Relaxed point defects in KHfCuSe3 (Cmcm)

Each is one defect in a periodic cell, named by the atoms that it adds and removes. Nearby atoms may have rearranged, and its site needn't be the most stable one. Unless it was free, the lattice is the bulk crystal's, which may come from another functional.

Se in place of one Cu atom (Cu9Hf10K10Se31, charge +3), loosely relaxed in r2SCAN:
60
Lattice="0 0 10.1521 -9.6796 -7.3397 0 9.6796 -7.3397 0" pbc="T T T"
Hf 5.902 -7.297 0.003
Se -1.917 -12.858 0.512
Se 1.921 -12.858 0.513
Se -3.864 -5.537 0.465
Se 0.002 -5.549 0.49
Se 3.872 -5.537 0.465
K -3.905 -11.068 2.536
K 3.91 -11.071 2.533
K 0.001 -10.976 2.537
Se -5.812 -8.291 2.536
Se -2.158 -8.274 2.534
Se 2.166 -8.276 2.535
Se 5.822 -8.296 2.536
Se 0.003 -6.945 2.527
Cu -7.743 -6.819 2.536
Cu 7.748 -6.818 2.536
Cu -4.014 -6.729 2.531
Cu 4.026 -6.733 2.529
K -1.966 -3.56 2.531
K 1.973 -3.559 2.534
Se 0.002 -0.95 2.537
Se -1.917 -12.859 4.56
Se 1.922 -12.858 4.56
Se 0.001 -5.567 4.563
Se -3.864 -5.535 4.599
Se 3.87 -5.542 4.599
Hf -5.893 -7.296 5.068
Hf 5.902 -7.297 5.074
Hf 0.002 -0.013 5.081
Hf -2.109 -7.419 5.224
Hf 2.113 -7.418 5.223
Se -3.911 -9.173 5.598
Se 3.916 -9.175 5.596
Se 0.003 -9.086 5.552
Se -1.931 -1.806 5.581
Se 1.936 -1.804 5.582
Se 0 -13.735 7.612
K -1.896 -11.079 7.617
K 1.897 -11.078 7.619
Cu -7.744 -7.859 7.615
Cu -3.847 -7.865 7.612
Cu -0.001 -7.853 7.613
Cu 3.849 -7.867 7.61
Cu 7.745 -7.862 7.613
Se -5.809 -6.396 7.612
Se 5.811 -6.398 7.613
Se -1.93 -6.332 7.609
Se 1.932 -6.332 7.609
K -3.881 -3.699 7.614
K 3.886 -3.7 7.611
K 0.001 -3.563 7.62
Se -3.906 -9.166 9.63
Se 3.912 -9.168 9.629
Se -1.932 -1.806 9.646
Se 1.936 -1.805 9.646
Se 0 -9.078 9.68
Hf -2.105 -7.41 9.995
Hf 2.111 -7.411 9.996
Hf -5.896 -7.293 10.15
Hf 0.002 -0.014 10.141

Se in place of one Hf atom (Cu10Hf9K10Se31, charge -2), loosely relaxed in r2SCAN:
60
Lattice="0 0 10.1521 -9.6796 -7.3397 0 9.6796 -7.3397 0" pbc="T T T"
Hf -1.933 -7.327 0.027
Hf 1.936 -7.331 0.026
Hf -5.801 -7.183 0.11
Hf 5.808 -7.189 0.093
Se -3.763 -5.488 0.539
Se 0.004 -5.527 0.547
Se 3.761 -5.493 0.536
Se -2.129 -12.792 0.577
Se 2.135 -12.788 0.577
K -0.001 -11.088 2.364
K -3.912 -10.963 2.547
Cu -3.811 -6.813 2.533
Cu 3.81 -6.815 2.534
K -1.913 -3.553 2.549
K 1.916 -3.557 2.547
Se 0.004 -0.933 2.476
K 3.912 -10.959 2.553
Se -5.759 -8.263 2.587
Se -1.91 -8.322 2.573
Se 1.91 -8.322 2.572
Se 5.763 -8.262 2.584
Cu -7.721 -6.82 2.553
Cu 0 -6.824 2.571
Cu 7.729 -6.822 2.555
Se -1.938 -12.866 4.59
Se 1.94 -12.867 4.59
Se -3.841 -5.534 4.568
Se 0 -5.526 4.584
Se 3.843 -5.534 4.567
Hf 0.002 -0.038 4.823
Hf -5.814 -7.328 5.11
Hf -1.924 -7.337 5.102
Hf 1.926 -7.336 5.101
Hf 5.819 -7.33 5.098
Se -3.844 -9.126 5.611
Se -0.001 -9.144 5.606
Se 3.843 -9.125 5.61
Se -1.973 -1.79 5.58
Se 1.973 -1.788 5.582
Se -0.002 -13.811 7.456
K -3.939 -3.719 7.47
K -0.005 -3.728 7.54
K 3.934 -3.724 7.475
Cu -3.812 -7.84 7.638
Cu -0.007 -7.843 7.615
Cu 3.805 -7.841 7.64
Se 5.752 -6.354 7.613
Se -5.754 -6.35 7.618
Se -1.915 -6.344 7.623
Se 1.909 -6.347 7.623
Cu -7.601 -7.872 7.676
Cu 7.595 -7.88 7.676
K -1.909 -11.093 7.785
K 1.903 -11.09 7.78
Se 0.01 -1.005 9.144
Se -2.433 -1.947 9.623
Se 2.433 -1.941 9.624
Se -3.781 -9.096 9.674
Se -0.003 -9.117 9.652
Se 3.777 -9.101 9.673

Se in place of one Hf atom (Cu10Hf9K10Se31, charge -4), relaxed in r2SCAN:
60
Lattice="0 0 10.1521 -9.6796 -7.3397 0 9.6796 -7.3397 0" pbc="T T T"
Hf -1.908 -7.377 0.092
Hf 1.957 -7.397 0.068
Hf 5.844 -7.245 0.073
Hf -5.774 -7.192 0.158
Se -2.165 -12.767 0.535
Se 0.033 -5.582 0.515
Se 3.75 -5.534 0.518
Se 2.168 -12.771 0.558
Se -3.712 -5.493 0.567
K -1.751 -3.338 2.255
K 1.801 -3.345 2.296
K -0.009 -11.222 2.379
K -3.973 -10.962 2.478
K 3.954 -10.973 2.55
Cu 0.018 -6.867 2.509
Cu 3.754 -6.857 2.493
Cu 7.576 -6.72 2.547
Se -1.893 -8.368 2.594
Se 1.895 -8.399 2.57
Se 5.747 -8.27 2.582
Cu -3.748 -6.82 2.556
Cu -7.595 -6.719 2.568
Se -5.737 -8.236 2.655
Se -0.006 -0.618 2.741
Se -0.004 -5.537 4.495
Se 3.779 -5.525 4.491
Se -2.044 -12.771 4.608
Se 2.01 -12.776 4.648
Se -3.802 -5.497 4.567
Hf 1.924 -7.34 5.128
Hf 5.823 -7.243 5.109
Hf -0.012 -14.627 5.231
Hf -1.934 -7.322 5.152
Hf -5.831 -7.222 5.181
Se -0.012 -9.158 5.588
Se -3.847 -9.105 5.605
Se 3.835 -9.12 5.583
Se -2.007 -1.744 5.579
Se 1.969 -1.726 5.647
K -0.069 -3.759 7.291
K 3.91 -3.773 7.28
K -3.981 -3.734 7.479
Se -0.068 -13.618 7.61
Cu -0.021 -7.857 7.579
Cu -3.825 -7.828 7.629
Cu 3.776 -7.848 7.607
Cu 7.676 -7.766 7.587
Se 1.888 -6.356 7.608
Se -1.917 -6.348 7.631
Se 5.702 -6.342 7.608
K -1.967 -11.079 7.705
K 1.908 -11.111 7.705
Se -5.789 -6.382 7.672
Cu -7.983 -7.919 7.77
Se -2.416 -1.913 9.486
Se -6.912 -9.392 9.571
Se 0.01 -9.167 9.605
Se 3.784 -9.157 9.618
Se -3.73 -9.13 9.647
Se 0.276 -1.898 9.715

Se in place of one Hf atom (Cu10Hf9K10Se31, charge -3, atomic moments summing to 0.8 μB), loosely relaxed in r2SCAN:
60
Lattice="0 0 10.1521 -9.6796 -7.3397 0 9.6796 -7.3397 0" pbc="T T T"
Hf -1.904 -7.344 0.067
Hf 1.972 -7.349 0.054
Hf 5.865 -7.24 0.067
Hf -5.755 -7.134 0.156
Se 0.025 -5.517 0.507
Se 3.782 -5.508 0.512
Se -2.095 -12.812 0.562
Se 2.138 -12.776 0.583
Se -3.726 -5.464 0.569
K -0.008 -11.103 2.365
K -1.867 -3.464 2.421
K -3.928 -10.972 2.462
Cu -0.002 -6.829 2.494
Cu 3.785 -6.831 2.493
K 1.89 -3.506 2.48
K 3.928 -10.946 2.551
Se -5.749 -8.255 2.621
Se -1.918 -8.315 2.585
Se 1.896 -8.341 2.564
Se 5.761 -8.258 2.572
Cu -7.678 -6.787 2.565
Cu -3.815 -6.789 2.567
Cu 7.739 -6.819 2.562
Se 0.031 -0.865 2.664
Se -0.015 -5.529 4.513
Se 3.807 -5.525 4.509
Se -2.019 -12.795 4.567
Se 1.98 -12.806 4.593
Se -3.839 -5.498 4.59
Hf -0.068 -14.579 5.037
Hf -5.858 -7.287 5.128
Hf -1.955 -7.317 5.142
Hf 1.908 -7.322 5.12
Hf 5.801 -7.3 5.116
Se -3.847 -9.111 5.602
Se -0.019 -9.142 5.59
Se 3.827 -9.122 5.581
Se -2.011 -1.759 5.567
Se 1.953 -1.711 5.669
K -0.085 -3.758 7.328
K 3.914 -3.77 7.289
Se -0.038 -13.707 7.523
K -3.996 -3.738 7.51
Cu -3.88 -7.819 7.615
Cu -0.028 -7.846 7.589
Cu 3.794 -7.842 7.6
Cu 7.653 -7.797 7.592
Se -1.943 -6.348 7.628
Se 1.891 -6.346 7.606
Se 5.723 -6.338 7.597
K 1.88 -11.1 7.712
Se -5.847 -6.389 7.663
K -1.928 -11.114 7.758
Cu -7.876 -7.88 7.898
Se -2.395 -1.92 9.51
Se -6.92 -9.394 9.618
Se -3.738 -9.102 9.644
Se 0.011 -9.129 9.624
Se 3.779 -9.132 9.621
Se 0.341 -1.666 9.582

K in place of one Se atom (Cu10Hf10K11Se29, charge +1), loosely relaxed in r2SCAN:
60
Lattice="0 0 10.1521 -9.6796 -7.3397 0 9.6796 -7.3397 0" pbc="T T T"
Hf -5.781 -7.379 0.041
Hf 5.783 -7.38 0.039
Se -1.966 -12.939 0.526
Se 1.969 -12.94 0.526
Se -3.862 -5.557 0.553
Se 3.865 -5.556 0.553
Se 0.001 -5.544 0.558
K 0.003 -10.829 1.681
K -1.942 -3.604 2.514
K 1.944 -3.604 2.514
K -3.87 -10.984 2.565
K 3.873 -10.984 2.565
Se -5.777 -8.293 2.59
Se -1.884 -8.324 2.638
Se 1.889 -8.324 2.639
Se 5.781 -8.293 2.589
Cu -7.734 -6.836 2.581
Cu -3.821 -6.827 2.589
Cu 0.003 -6.819 2.608
Cu 3.827 -6.826 2.59
Cu 7.737 -6.836 2.58
Se 0.002 -0.957 2.559
Se 0.001 -5.377 4.53
Se -1.957 -12.903 4.605
Se 1.96 -12.903 4.607
Se -3.905 -5.487 4.592
Se 3.907 -5.487 4.593
K 0 -10.357 4.885
Hf -5.774 -7.383 5.131
Hf 5.774 -7.384 5.133
Hf -1.927 -7.14 5.094
Hf 1.929 -7.138 5.096
Hf -0.001 -0.027 5.069
Se -3.734 -9.112 5.631
Se 3.735 -9.11 5.631
Se -1.955 -1.801 5.617
Se 1.956 -1.803 5.617
Cu -0.001 -7.826 6.954
Se 0 -13.713 7.629
Cu -7.74 -7.853 7.645
Cu 7.738 -7.851 7.645
K -3.885 -3.68 7.615
K 0.001 -3.694 7.643
K 3.884 -3.677 7.615
Cu -3.825 -7.874 7.684
Cu 3.823 -7.871 7.684
Se -5.769 -6.425 7.651
Se 5.767 -6.424 7.651
Se -1.935 -6.326 7.658
Se 1.934 -6.325 7.658
K -2.06 -11.111 7.857
K 2.061 -11.112 7.857
Se 0.001 -8.998 9.292
Se -3.837 -9.149 9.721
Se 3.838 -9.148 9.72
Se -1.941 -1.825 9.66
Se 1.942 -1.826 9.661
Hf -1.921 -7.294 10.128
Hf 1.923 -7.292 10.129
Hf 0 -0.046 10.138

K in place of one Se atom (Cu10Hf10K11Se29, charge +3), loosely relaxed in r2SCAN:
60
Lattice="0 0 10.1521 -9.6796 -7.3397 0 9.6796 -7.3397 0" pbc="T T T"
Hf -1.984 -7.361 0.118
Hf 1.985 -7.362 0.12
Se 0.002 -5.561 0.444
Se -1.945 -12.963 0.516
Se 1.947 -12.964 0.514
Se -3.877 -5.574 0.492
Se 3.88 -5.574 0.492
K 0.002 -11.006 1.988
K -3.851 -10.945 2.379
K 3.852 -10.946 2.377
Cu 0.002 -6.837 2.424
Cu -3.888 -6.822 2.52
Cu 3.893 -6.824 2.519
K -1.91 -3.636 2.479
K 1.914 -3.638 2.48
Se 0.004 -0.964 2.529
Se -5.816 -8.307 2.556
Se 5.82 -8.31 2.556
Cu -7.739 -6.836 2.587
Cu 7.744 -6.84 2.586
Se -1.931 -8.296 2.661
Se 1.934 -8.298 2.661
Se -4.067 -5.387 4.485
Se 4.072 -5.387 4.483
Se -1.903 -12.841 4.568
Se 1.903 -12.838 4.569
Se -0.003 -5.769 4.634
Hf 0.002 -0.021 4.991
Hf -5.945 -7.385 5.086
Hf 5.944 -7.387 5.088
Hf -2.306 -7.005 5.068
Hf 2.309 -7.002 5.068
K -0.009 -10.068 5.181
Se -3.763 -9.103 5.565
Se 3.765 -9.108 5.566
Se -1.916 -1.835 5.578
Se 1.918 -1.836 5.578
Se 0 -13.731 7.591
Cu -7.758 -7.889 7.614
Cu -3.882 -7.904 7.62
Cu 3.881 -7.906 7.619
Cu 7.758 -7.889 7.614
Se -5.807 -6.448 7.609
Se 5.806 -6.449 7.609
Se -2.032 -6.327 7.577
Se 2.032 -6.327 7.579
K -3.901 -3.667 7.62
K 0.001 -3.705 7.604
K 3.904 -3.667 7.617
K 2.071 -11.182 7.948
K -2.071 -11.182 7.951
Cu -0.001 -7.264 8.156
Se 0.001 -9.144 9.532
Se -1.936 -1.849 9.632
Se 1.938 -1.848 9.632
Se -3.866 -9.154 9.672
Se 3.867 -9.155 9.671
Hf -5.83 -7.396 10.147
Hf 5.832 -7.398 10.148
Hf 0.001 -0.07 10.059

K in place of one Hf atom (Cu10Hf9K11Se30, charge -3), loosely relaxed in r2SCAN:
60
Lattice="0 0 10.1521 -9.6796 -7.3397 0 9.6796 -7.3397 0" pbc="T T T"
Hf -5.839 -7.34 0.003
Hf -1.942 -7.338 0.001
Hf 1.942 -7.342 0.002
K 0 -0.002 0
Se -3.771 -5.545 0.501
Se 0.003 -5.543 0.545
Se 3.767 -5.55 0.5
Se -2.27 -12.751 0.618
Se 2.272 -12.755 0.62
K 0 -11.117 2.37
K -1.916 -3.568 2.442
K 1.92 -3.566 2.44
Cu -3.8 -6.842 2.51
Cu 3.801 -6.844 2.512
K -3.941 -10.972 2.629
K 3.941 -10.972 2.63
Se -5.75 -8.312 2.557
Se -1.9 -8.344 2.555
Se 1.902 -8.345 2.553
Se 5.752 -8.314 2.556
Cu -7.678 -6.856 2.57
Cu 7.673 -6.853 2.567
Cu 0.002 -6.833 2.571
Se 0 -0.995 2.718
Se -3.827 -5.551 4.541
Se 3.832 -5.554 4.541
Se -1.979 -12.866 4.558
Se 1.985 -12.866 4.561
Se 0.002 -5.519 4.569
Hf -5.832 -7.34 5.079
Hf -1.918 -7.339 5.077
Hf 1.922 -7.34 5.077
Hf 5.839 -7.34 5.073
Hf 0.007 -0.004 5.077
Se 0 -9.161 5.583
Se -3.828 -9.127 5.611
Se 3.831 -9.126 5.609
Se -1.981 -1.815 5.59
Se 1.987 -1.816 5.589
Se -0.001 -13.684 7.437
K -3.942 -3.707 7.521
K 3.943 -3.709 7.522
Cu -7.681 -7.828 7.58
Cu -3.802 -7.836 7.64
Cu -0.003 -7.847 7.58
Cu 3.798 -7.839 7.641
Cu 7.674 -7.829 7.583
Se -5.753 -6.369 7.596
Se 5.75 -6.37 7.594
Se -1.902 -6.334 7.598
Se 1.9 -6.337 7.598
K -1.921 -11.112 7.712
K 1.919 -11.111 7.71
K 0.001 -3.563 7.781
Se -2.27 -1.93 9.531
Se 2.271 -1.926 9.533
Se -0.001 -9.137 9.606
Se -3.769 -9.131 9.652
Se 3.766 -9.133 9.652
Hf 5.84 -7.341 10.149

Cu in place of one Se atom (Cu11Hf10K10Se29, charge +1), relaxed in r2SCAN:
60
Lattice="0 0 10.1521 -9.6796 -7.3397 0 9.6796 -7.3397 0" pbc="T T T"
Hf -5.791 -7.335 0.012
Hf 5.798 -7.331 0.007
Se -1.93 -12.873 0.525
Se 1.934 -12.877 0.532
Se -3.884 -5.543 0.511
Se 0.003 -5.544 0.506
Se 3.884 -5.541 0.514
K -3.874 -10.953 2.536
K -0.001 -10.978 2.536
K 3.876 -10.957 2.538
Se -5.858 -8.322 2.538
Se -1.951 -8.29 2.539
Se 1.952 -8.29 2.538
Se 5.859 -8.322 2.537
Cu -7.732 -6.835 2.53
Cu -3.927 -6.839 2.535
Cu 0 -6.834 2.537
Cu 3.926 -6.841 2.536
Cu 7.696 -6.8 2.536
K -1.938 -3.707 2.542
K 1.933 -3.694 2.539
Cu -0.029 -0.876 2.533
Se -1.927 -12.871 4.546
Se 1.933 -12.885 4.538
Se -3.885 -5.547 4.563
Se 0.001 -5.546 4.568
Se 3.881 -5.544 4.56
Hf -5.794 -7.334 5.079
Hf -1.931 -7.346 5.078
Hf 1.928 -7.348 5.078
Hf 5.799 -7.332 5.072
Hf 0 -14.611 5.175
Se -1.875 -1.787 5.541
Se 1.879 -1.783 5.539
Se -3.887 -9.139 5.582
Se -0.001 -9.142 5.585
Se 3.886 -9.142 5.585
Se 0 -13.656 7.608
K -1.961 -10.996 7.618
K 1.958 -10.996 7.618
Cu -7.814 -7.89 7.61
Cu 3.895 -7.85 7.613
Cu 7.815 -7.893 7.616
Cu -3.9 -7.85 7.609
Cu -0.003 -7.848 7.613
Se -5.857 -6.41 7.612
Se -1.947 -6.383 7.612
Se 1.944 -6.384 7.612
Se 5.857 -6.414 7.616
K -3.866 -3.713 7.609
K 0.001 -3.718 7.619
K 3.867 -3.713 7.609
Se -3.888 -9.139 9.639
Se 0 -9.14 9.642
Se 3.891 -9.139 9.641
Se -1.88 -1.786 9.691
Se 1.88 -1.78 9.686
Hf 0.005 -14.61 10.047
Hf -1.928 -7.344 10.148
Hf 1.934 -7.346 10.147

Cu in place of one Hf atom (Cu11Hf9K10Se30, charge -3), loosely relaxed in r2SCAN:
60
Lattice="0 0 10.1521 -9.6796 -7.3397 0 9.6796 -7.3397 0" pbc="T T T"
Hf 1.956 -7.342 0.012
Hf 5.93 -7.336 0.01
Se 2.151 -12.737 0.531
Se -3.815 -5.552 0.513
Se -0.019 -5.553 0.531
Se 3.78 -5.54 0.503
Se -2.165 -12.781 0.56
K -0.034 -11.133 2.374
K -1.901 -3.504 2.409
K -3.944 -10.987 2.538
Se -1.92 -8.343 2.547
Cu -7.674 -6.787 2.539
Cu -3.811 -6.831 2.539
Cu 3.766 -6.836 2.515
K 1.854 -3.534 2.486
Se -0.022 -0.813 2.536
K 3.907 -10.975 2.581
Se -5.774 -8.284 2.552
Se 1.878 -8.346 2.556
Se 5.744 -8.28 2.56
Cu -0.026 -6.827 2.564
Cu 7.64 -6.769 2.571
Se 3.822 -5.551 4.547
Se 1.956 -12.855 4.588
Se -1.981 -12.846 4.616
Se -3.852 -5.537 4.558
Se -0.018 -5.526 4.569
Hf -5.842 -7.338 5.067
Hf -1.941 -7.339 5.065
Hf 1.906 -7.342 5.088
Hf 5.823 -7.341 5.085
Hf 9.654 -7.339 5.073
Se -1.98 -1.837 5.541
Se -0.023 -9.157 5.585
Se -3.852 -9.135 5.594
Se 3.822 -9.136 5.61
Se 1.958 -1.82 5.559
K 3.912 -3.712 7.536
Se -0.022 -13.865 7.605
Cu -7.676 -7.895 7.616
Cu -0.03 -7.855 7.591
Cu 7.636 -7.908 7.58
Cu -3.812 -7.842 7.618
Cu 3.762 -7.843 7.634
Se -5.775 -6.391 7.593
Se 5.743 -6.4 7.6
Se -1.918 -6.333 7.6
Se 1.877 -6.336 7.603
K -3.939 -3.685 7.641
K -1.898 -11.181 7.75
K 1.857 -11.144 7.667
K -0.033 -3.546 7.777
Se -3.807 -9.129 9.635
Se -0.018 -9.129 9.623
Se 2.171 -1.969 9.608
Se -2.148 -1.881 9.603
Se 3.787 -9.136 9.651
Cu -8.756 -7.366 10.145
Hf -5.881 -7.342 10.141
Hf -1.959 -7.338 10.14

Cu in place of one Hf atom (Cu11Hf9K10Se30, charge -2, atomic moments summing to 0.8 μB), loosely relaxed in r2SCAN:
60
Lattice="0 0 10.1521 -9.6796 -7.3397 0 9.6796 -7.3397 0" pbc="T T T"
Cu -8.766 -7.36 0.002
Hf 1.954 -7.341 0.009
Hf 5.921 -7.338 0.007
Se 2.146 -12.735 0.524
Se -0.025 -5.552 0.528
Se -3.825 -5.549 0.515
Se 3.787 -5.543 0.504
Se -2.167 -12.785 0.557
K -0.036 -11.126 2.38
K -1.904 -3.515 2.411
K -3.941 -10.988 2.537
Se -1.924 -8.339 2.546
Cu -7.668 -6.781 2.527
Cu -3.813 -6.83 2.539
Cu 3.775 -6.841 2.513
K 1.855 -3.553 2.496
Se -0.015 -0.801 2.517
K 3.906 -10.969 2.59
Se -5.778 -8.285 2.551
Se 1.882 -8.342 2.555
Se 5.755 -8.279 2.558
Cu -0.027 -6.831 2.557
Cu 7.649 -6.772 2.563
Se 3.823 -5.552 4.545
Se -1.978 -12.856 4.619
Se 1.952 -12.866 4.586
Se -3.855 -5.537 4.561
Se -0.021 -5.53 4.567
Hf -5.828 -7.339 5.068
Hf -1.938 -7.339 5.067
Hf 1.907 -7.341 5.085
Hf 5.81 -7.341 5.082
Hf 9.655 -7.339 5.075
Se -1.976 -1.825 5.534
Se -0.025 -9.151 5.585
Se -3.856 -9.136 5.59
Se 3.823 -9.132 5.61
Se 1.952 -1.811 5.562
K 3.91 -3.715 7.54
Se -0.016 -13.878 7.629
Cu -7.671 -7.899 7.63
Cu -0.03 -7.851 7.596
Cu 7.647 -7.909 7.589
Cu -3.814 -7.846 7.617
Cu 3.772 -7.837 7.636
Se -5.78 -6.394 7.593
Se 5.755 -6.402 7.6
Se -1.923 -6.338 7.601
Se 1.879 -6.339 7.602
K -3.939 -3.687 7.63
K -1.902 -11.167 7.744
K 1.858 -11.124 7.656
K -0.036 -3.553 7.771
Se -3.821 -9.132 9.633
Se -0.026 -9.129 9.626
Se 2.161 -1.963 9.619
Se -2.157 -1.885 9.603
Se 3.791 -9.134 9.65
Hf -5.865 -7.341 10.143
Hf -1.956 -7.338 10.142

Hf in place of one Se atom (Cu10Hf11K10Se29, charge +2), loosely relaxed in r2SCAN:
60
Lattice="0 0 10.1521 -9.6796 -7.3397 0 9.6796 -7.3397 0" pbc="T T T"
Hf -0.002 -14.629 0.046
Se -3.942 -5.622 0.446
Se -0.002 -5.602 0.42
Se 3.942 -5.622 0.443
Se -1.945 -12.941 0.661
Se 1.946 -12.936 0.658
K -2.075 -3.929 2.245
K 2.073 -3.936 2.24
K -0.002 -10.863 2.448
K -3.913 -10.886 2.468
K 3.915 -10.884 2.469
Se -2.007 -8.236 2.484
Se 2.002 -8.235 2.481
Cu -4.122 -6.879 2.503
Cu 4.119 -6.878 2.503
Cu -0.004 -6.826 2.505
Se -6.126 -8.301 2.573
Se 6.12 -8.298 2.57
Cu -8.405 -6.949 2.636
Cu 8.436 -6.939 2.637
Hf 0.014 -1.671 3.842
Se -2.008 -12.73 4.493
Se 2.009 -12.724 4.497
Se -3.889 -5.525 4.504
Se -0.002 -5.455 4.49
Se 3.888 -5.521 4.502
Hf -5.757 -7.277 5.01
Hf -1.917 -7.32 4.994
Hf 1.912 -7.322 4.987
Hf 5.752 -7.281 5.006
Hf 0.001 -14.08 5.338
Se -3.901 -9.083 5.522
Se -0.005 -9.095 5.512
Se 3.895 -9.086 5.523
Se -1.86 -1.721 5.635
Se 1.868 -1.724 5.646
Se 1.967 -6.396 7.549
K -1.993 -10.941 7.573
K 1.985 -10.938 7.575
Cu -3.956 -7.855 7.594
Cu 3.95 -7.854 7.593
Cu -0.006 -7.839 7.562
Se -5.884 -6.399 7.596
Se -1.975 -6.394 7.551
Se 5.885 -6.406 7.595
K -3.882 -3.715 7.59
K 3.881 -3.72 7.595
Cu -7.896 -7.766 7.723
Cu 7.896 -7.776 7.721
K -0.003 -3.779 7.685
Se -0.004 -13.483 7.859
Se -3.92 -9.158 9.621
Se -0.006 -9.157 9.583
Se 3.922 -9.16 9.618
Se -1.859 -1.829 9.677
Se 1.854 -1.824 9.678
Hf -1.954 -7.376 10.045
Hf 1.946 -7.377 10.036
Hf -5.86 -7.364 10.086
Hf 5.857 -7.365 10.088

Hf in place of one Se atom (Cu10Hf11K10Se29, charge +4), loosely relaxed in r2SCAN:
60
Lattice="0 0 10.1521 -9.6796 -7.3397 0 9.6796 -7.3397 0" pbc="T T T"
Hf -2.049 -7.35 0.047
Hf 2.046 -7.343 0.053
Hf -5.727 -7.211 0.096
Hf 5.726 -7.209 0.1
Se -1.95 -12.815 0.588
Se 1.954 -12.817 0.586
Se -3.916 -5.458 0.581
Se 3.917 -5.454 0.585
Se 0.007 -4.936 0.746
Hf 0.007 -2.348 0.897
Cu -8.44 -7.354 2.314
Cu 8.439 -7.343 2.315
Se -6.018 -8.344 2.463
Se 6.017 -8.341 2.467
Cu 0.002 -6.615 2.499
K -3.79 -10.865 2.632
K 3.791 -10.866 2.632
Se -1.939 -8.09 2.584
Se 1.942 -8.091 2.587
Cu -4.1 -6.824 2.576
Cu 4.1 -6.822 2.579
K 0.002 -10.84 2.662
K -2.227 -3.845 3.009
K 2.229 -3.847 3.014
Se -1.888 -13.124 4.267
Se 1.887 -13.127 4.266
Se -4.006 -5.619 4.661
Se 4.007 -5.618 4.665
Se 0.001 -5.541 4.675
Hf -0.001 -0.064 5.025
Hf -5.843 -7.42 5.132
Hf 5.843 -7.42 5.134
Hf -1.947 -7.317 5.211
Hf 1.947 -7.317 5.215
Se -3.862 -9.163 5.609
Se 3.862 -9.163 5.611
Se -1.888 -1.901 5.558
Se 1.887 -1.901 5.556
Se 0 -9.092 5.675
Se 0 -13.596 7.398
K -0.001 -3.797 7.446
Cu -7.865 -7.838 7.462
Cu 7.865 -7.84 7.466
Cu -3.901 -7.852 7.63
Cu 3.9 -7.853 7.631
Se -5.898 -6.448 7.633
Se 5.899 -6.449 7.635
K -3.956 -3.738 7.584
K 3.957 -3.743 7.579
K -1.941 -10.949 7.659
K 1.941 -10.948 7.666
Cu -0.002 -7.744 7.679
Se -1.986 -6.325 7.719
Se 1.985 -6.326 7.72
Se -1.862 -1.73 9.544
Se 1.868 -1.733 9.536
Se -3.891 -9.09 9.697
Se 3.889 -9.087 9.7
Se 0.001 -8.967 9.744
Hf 0.001 -14.179 9.885

Hf in place of one Se atom (Cu10Hf11K10Se29, charge +3, atomic moments summing to 0.8 μB), loosely relaxed in r2SCAN:
60
Lattice="0 0 10.1521 -9.6796 -7.3397 0 9.6796 -7.3397 0" pbc="T T T"
Hf -2.029 -7.277 0.069
Hf 2.027 -7.272 0.074
Hf -5.776 -7.235 0.093
Hf 5.777 -7.234 0.095
Se -1.921 -12.85 0.581
Se 1.923 -12.851 0.58
Se -3.949 -5.454 0.578
Se 3.952 -5.451 0.579
Se 0.005 -4.988 0.686
Hf 0.004 -2.235 0.972
Cu -8.435 -7.341 2.335
Cu 8.436 -7.338 2.336
Se -6.018 -8.361 2.47
Se 6.018 -8.359 2.472
Cu 0.003 -6.607 2.496
K -3.78 -10.878 2.613
K 0 -10.864 2.632
K 3.783 -10.878 2.612
Se -1.937 -8.097 2.588
Se 1.94 -8.098 2.59
Cu -4.106 -6.837 2.562
Cu 4.106 -6.835 2.563
K -2.206 -3.861 2.986
K 2.208 -3.861 2.989
Se -1.882 -13.134 4.282
Se 1.883 -13.135 4.28
Se -4.008 -5.628 4.653
Se 4.01 -5.628 4.655
Se 0.001 -5.538 4.679
Hf 0 -0.085 5.036
Hf -5.854 -7.42 5.139
Hf 5.854 -7.421 5.14
Hf -1.947 -7.314 5.209
Hf 1.946 -7.313 5.213
Se -3.861 -9.157 5.604
Se 3.861 -9.157 5.606
Se -1.893 -1.909 5.569
Se 1.894 -1.908 5.569
Se 0 -9.087 5.672
Se -0.001 -13.576 7.368
Cu -7.866 -7.82 7.474
Cu 7.866 -7.823 7.476
K -0.001 -3.788 7.476
Cu -3.897 -7.843 7.619
Cu 3.896 -7.842 7.621
Se -5.89 -6.431 7.615
Se 5.891 -6.432 7.617
K -3.963 -3.721 7.6
K 3.965 -3.725 7.596
K -1.932 -10.938 7.707
K 1.933 -10.937 7.709
Cu -0.002 -7.74 7.678
Se -1.987 -6.312 7.702
Se 1.985 -6.312 7.704
Se -1.916 -1.786 9.52
Se 1.92 -1.787 9.514
Se -3.864 -9.054 9.703
Se 3.864 -9.051 9.707
Se 0 -8.928 9.762
Hf 0 -14.306 9.859
